Relaxed structures from a DFT study of Al on C's site next to O on C's site in C (Fd-3m)

They can include metastable forms, forms that only their symmetry keeps from distorting, and reference structures, such as a clean host or a free molecule. Many lattices were held, and may come from another functional. Learned potentials proposed many of the starting structures, and made any amorphous part.

A supercell with the defect (1 Al, 214 C and 1 O atoms, charge +1), relaxed in r2SCAN:
216
Lattice="0 0 10.6793 0 -10.6793 0 10.6793 0 0" pbc="T T T"
C 4.007 -10.232 0.447
C 2.258 -8.421 0.444
C 5.778 -8.449 0.449
C 0.449 -6.669 0.449
C 4.011 -6.665 0.445
C 7.559 -6.668 0.449
C 2.227 -4.894 0.445
C 5.776 -4.901 0.445
C 9.342 -4.896 0.447
C 0.44 -3.117 0.44
C 4.004 -3.117 0.445
C 7.531 -3.148 0.444
C 2.227 -1.33 0.44
C 5.779 -1.339 0.449
C 7.553 -10.246 0.455
C 9.356 -8.443 0.455
C 0.563 -10.086 0.562
C 9.197 -1.453 0.562
C 3.125 -9.337 1.34
C 6.664 -9.335 1.345
C 1.342 -7.551 1.342
C 4.893 -7.559 1.339
C 8.445 -7.554 1.345
C 3.116 -5.78 1.337
C 6.669 -5.783 1.339
C 10.234 -5.782 1.337
C 1.333 -4.002 1.332
C 4.89 -4.006 1.337
C 8.447 -4.015 1.34
C 3.112 -2.222 1.332
C 6.661 -2.232 1.342
C 4.892 -0.444 1.337
C 10.256 -9.305 1.378
C 10.21 -2.251 1.361
C 8.415 -0.467 1.378
C 1.361 -0.421 1.36
C 2.248 -10.233 2.248
C 5.779 -10.236 2.231
C 9.344 -10.233 2.236
C 7.563 -8.452 2.231
C 4.008 -8.45 2.229
C 2.228 -6.667 2.228
C 5.784 -6.674 2.228
C 9.346 -6.669 2.231
C 0.445 -4.894 2.226
C 4.003 -4.893 2.225
C 7.56 -4.898 2.229
C 2.222 -3.112 2.222
C 5.777 -3.118 2.228
C 9.343 -3.138 2.248
C 0.44 -1.33 2.226
C 4.004 -1.335 2.226
C 0.444 -8.421 2.257
C 7.531 -1.334 2.257
C 1.34 -9.337 3.125
C 4.895 -9.341 3.119
C 8.454 -9.344 3.12
C 3.117 -7.561 3.117
C 6.672 -7.562 3.119
C 10.238 -7.547 3.132
C 1.337 -5.78 3.116
C 4.893 -5.783 3.116
C 8.451 -5.785 3.119
C 3.113 -4.003 3.113
C 6.671 -4.007 3.117
C 10.231 -4.016 3.126
C 1.333 -2.222 3.112
C 4.89 -2.227 3.116
C 8.447 -2.23 3.125
C 3.126 -0.441 3.126
C 6.657 -0.448 3.132
C 10.234 -0.444 3.118
C 0.447 -10.232 4.006
C 4.011 -10.235 4.01
C 7.56 -10.234 4.008
C 5.785 -8.453 4.007
C 2.229 -8.45 4.008
C 9.344 -8.45 4.009
C 0.446 -6.666 4.011
C 4.006 -6.673 4.005
C 7.563 -6.675 4.007
C 2.226 -4.893 4.003
C 5.783 -4.896 4.005
C 9.345 -4.901 4.01
C 0.445 -3.117 4.004
C 4.003 -3.116 4.003
C 7.56 -3.119 4.008
C 2.227 -1.335 4.004
C 5.776 -1.336 4.011
C 9.342 -1.337 4.006
C 3.119 -9.341 4.895
C 6.674 -9.344 4.896
C 10.236 -9.342 4.892
C 1.339 -7.559 4.893
C 4.895 -7.563 4.895
C 8.454 -7.564 4.896
C 3.116 -5.783 4.893
C 6.673 -5.785 4.895
C 10.236 -5.785 4.895
C 1.337 -4.006 4.89
C 4.893 -4.006 4.893
C 8.451 -4.009 4.895
C 3.116 -2.227 4.89
C 6.669 -2.229 4.894
C 10.234 -2.227 4.892
C 1.337 -0.444 4.892
C 4.895 -0.446 4.895
C 8.452 -0.447 4.892
C 2.231 -10.237 5.779
C 5.78 -10.234 5.78
C 9.345 -10.235 5.778
C 4.007 -8.453 5.785
C 7.563 -8.453 5.784
C 0.449 -8.45 5.777
C 2.228 -6.674 5.783
C 5.785 -6.675 5.785
C 9.344 -6.67 5.78
C 0.446 -4.901 5.775
C 4.006 -4.896 5.783
C 7.563 -4.897 5.785
C 2.229 -3.119 5.777
C 5.784 -3.118 5.783
C 9.347 -3.121 5.779
C 0.449 -1.339 5.778
C 4.011 -1.336 5.775
C 7.56 -1.339 5.778
C 1.345 -9.335 6.664
C 4.896 -9.344 6.674
C 8.457 -9.347 6.665
C 3.119 -7.562 6.673
C 6.675 -7.565 6.675
C 10.241 -7.548 6.658
C 1.339 -5.783 6.669
C 4.895 -5.785 6.673
C 8.454 -5.786 6.674
C 3.117 -4.007 6.671
C 6.673 -4.009 6.673
C 10.238 -4.022 6.657
C 1.342 -2.232 6.661
C 4.894 -2.229 6.669
C 8.445 -2.234 6.664
C 6.659 -0.452 6.659
C 3.132 -0.448 6.657
C 10.234 -0.445 6.664
C 7.543 -10.236 7.543
C 9.347 -8.433 7.543
C 0.445 -3.147 7.531
C 2.258 -1.335 7.531
C 0.455 -10.246 7.553
C 4.009 -10.234 7.559
C 2.231 -8.453 7.562
C 5.784 -8.453 7.563
C 0.449 -6.668 7.559
C 4.007 -6.675 7.563
C 7.563 -6.674 7.563
C 2.229 -4.899 7.56
C 5.785 -4.897 7.563
C 9.344 -4.899 7.56
C 4.009 -3.119 7.56
C 7.563 -3.121 7.562
C 5.778 -1.339 7.559
C 9.357 -1.345 7.553
C 10.3 -9.258 8.366
C 1.344 -7.554 8.445
C 1.34 -4.015 8.447
C 10.257 -2.268 8.415
C 3.125 -2.23 8.447
C 6.664 -2.234 8.445
C 1.379 -0.467 8.415
C 8.368 -0.51 8.367
C 3.12 -9.344 8.454
C 6.665 -9.347 8.457
C 4.896 -7.563 8.454
C 8.457 -7.555 8.457
C 3.119 -5.785 8.451
C 6.674 -5.786 8.454
C 10.236 -5.782 8.452
C 4.895 -4.008 8.451
C 8.454 -4.01 8.454
C 4.893 -0.447 8.452
O 9.225 -10.115 9.224
C 0.563 -1.453 9.196
C 2.237 -10.233 9.343
C 5.778 -10.235 9.344
C 4.009 -8.45 9.344
C 7.543 -8.433 9.347
C 2.231 -6.669 9.346
C 5.78 -6.67 9.344
C 9.345 -6.668 9.344
C 0.447 -4.896 9.342
C 4.01 -4.9 9.344
C 7.56 -4.899 9.344
C 2.248 -3.138 9.342
C 5.779 -3.121 9.346
C 9.344 -3.126 9.343
C 4.007 -1.337 9.342
C 0.455 -8.443 9.356
C 7.553 -1.345 9.356
C 4.893 -9.342 10.236
C 10.233 -7.554 10.234
C 3.132 -7.547 10.237
C 6.658 -7.548 10.242
C 1.336 -5.782 10.234
C 4.894 -5.784 10.236
C 8.452 -5.782 10.236
C 3.126 -4.016 10.231
C 6.657 -4.022 10.238
C 10.233 -4.008 10.233
C 1.361 -2.25 10.21
C 4.892 -2.226 10.234
C 3.118 -0.444 10.234
C 6.664 -0.444 10.234
Al 10.237 -0.447 10.237
C 1.379 -9.305 10.256
C 8.366 -9.256 10.301
C 8.415 -2.268 10.256
